Relaxed crystal structures

CuBS2 (I-42d), relaxed in r2SCAN+rVV10:
{"group": "I-42d", "cell": {"a": 4.973, "c": 9.018}, "sites": [["Cu", "4a", 0, 0, 0], ["B", "4b", 0, 0, 0.5], ["S", "8d", 0.3024, 0.25, 0.125]]}

CuGaS2 (I-42d), relaxed in r2SCAN+rVV10:
{"group": "I-42d", "cell": {"a": 5.298, "c": 10.475}, "sites": [["Cu", "4a", 0, 0, 0], ["Ga", "4b", 0, 0, 0.5], ["S", "8d", 0.2494, 0.25, 0.125]]}

CuBeS2 (I-42d), relaxed in r2SCAN+rVV10:
{"group": "I-42d", "cell": {"a": 5.051, "c": 9.846}, "sites": [["Cu", "4a", 0, 0, 0], ["Be", "4b", 0, 0, 0.5], ["S", "8d", 0.2747, 0.25, 0.125]]}

CuBeS2 (P-4m2), relaxed in r2SCAN+rVV10:
{"group": "P-4m2", "cell": {"a": 3.471, "c": 15.57}, "sites": [["Cu", "1a", 0, 0, 0], ["Cu", "2f", 0.5, 0.5, 0.178], ["Be", "2e", 0, 0, 0.3451], ["Be", "1c", 0.5, 0.5, 0.5], ["S", "2g", 0, 0.5, 0.0886], ["S", "2g", 0, 0.5, 0.7312], ["S", "2g", 0, 0.5, 0.4228]]}

BeBS2 (I-42m), relaxed in r2SCAN+rVV10:
{"group": "I-42m", "cell": {"a": 4.809, "c": 11.57}, "sites": [["Be", "4d", 0, 0.5, 0.25], ["B", "4e", 0, 0, 0.0718], ["S", "8i", 0.2419, 0.2419, 0.1424]]}

BeNiS2 (P-4m2), relaxed in r2SCAN+rVV10:
{"group": "P-4m2", "cell": {"a": 3.359, "c": 10.583}, "sites": [["Ni", "2g", 0, 0.5, 0.8674], ["Be", "2g", 0, 0.5, 0.3834], ["S", "1a", 0, 0, 0], ["S", "2e", 0, 0, 0.269], ["S", "1c", 0.5, 0.5, 0.5]]}

BeNiS2 (P42/mmc), relaxed in r2SCAN+rVV10:
{"group": "P4_2/mmc", "cell": {"a": 3.363, "c": 10.552}, "sites": [["Ni", "2a", 0, 0, 0], ["Be", "2f", 0.5, 0.5, 0.25], ["S", "4i", 0, 0.5, 0.1357]]}

CuBeS2 (P-4m2), relaxed in r2SCAN+rVV10:
{"group": "P-4m2", "cell": {"a": 3.478, "c": 31.02}, "sites": [["Cu", "2g", 0, 0.5, 0.0445], ["Cu", "2g", 0, 0.5, 0.8667], ["Cu", "2g", 0, 0.5, 0.2226], ["Be", "2g", 0, 0.5, 0.6939], ["Be", "2g", 0, 0.5, 0.3837], ["Be", "2g", 0, 0.5, 0.5388], ["S", "1a", 0, 0, 0], ["S", "2f", 0.5, 0.5, 0.0889], ["S", "2e", 0, 0, 0.1777], ["S", "2f", 0.5, 0.5, 0.2679], ["S", "2e", 0, 0, 0.345], ["S", "2f", 0.5, 0.5, 0.4225], ["S", "1d", 0, 0, 0.5]]}

CuBeS2 (P3m1), relaxed in r2SCAN+rVV10:
{"group": "P3m1", "cell": {"a": 3.503, "c": 17.684}, "sites": [["Cu", "1a", 0, 0, 0], ["Cu", "1b", "1/3", "2/3", 0.1761], ["Cu", "1c", "2/3", "1/3", 0.3527], ["Be", "1a", 0, 0, 0.5179], ["Be", "1b", "1/3", "2/3", 0.6756], ["Be", "1c", "2/3", "1/3", 0.8329], ["S", "1a", 0, 0, 0.1258], ["S", "1b", "1/3", "2/3", 0.3007], ["S", "1c", "2/3", "1/3", 0.4807], ["S", "1a", 0, 0, 0.6379], ["S", "1b", "1/3", "2/3", 0.7953], ["S", "1c", "2/3", "1/3", 0.9517]]}
